Relaxed crystal structures

AlC2N (R3m), relaxed in HSE06:
{"group": "R3m", "cell": {"a": 2.781, "c": 14.392}, "sites": [["Al", "3a", 0, 0, 0], ["C", "3a", 0, 0, 0.1389], ["C", "3a", 0, 0, 0.5075], ["N", "3a", 0, 0, 0.6105]]}

Al4Si3N8 (R3m), relaxed in HSE06:
{"group": "R3m", "cell": {"a": 5.992, "c": 14.935}, "sites": [["Al", "3a", 0, 0, 0.5], ["Al", "9b", 0.498, 0.502, -0.0081], ["Si", "9b", 0.8357, 0.1643, 0.1688], ["N", "3a", 0, 0, 0.1288], ["N", "3a", 0, 0, 0.6216], ["N", "9b", 0.5061, 0.4939, 0.1238], ["N", "9b", 0.1705, 0.8295, 0.9472]]}
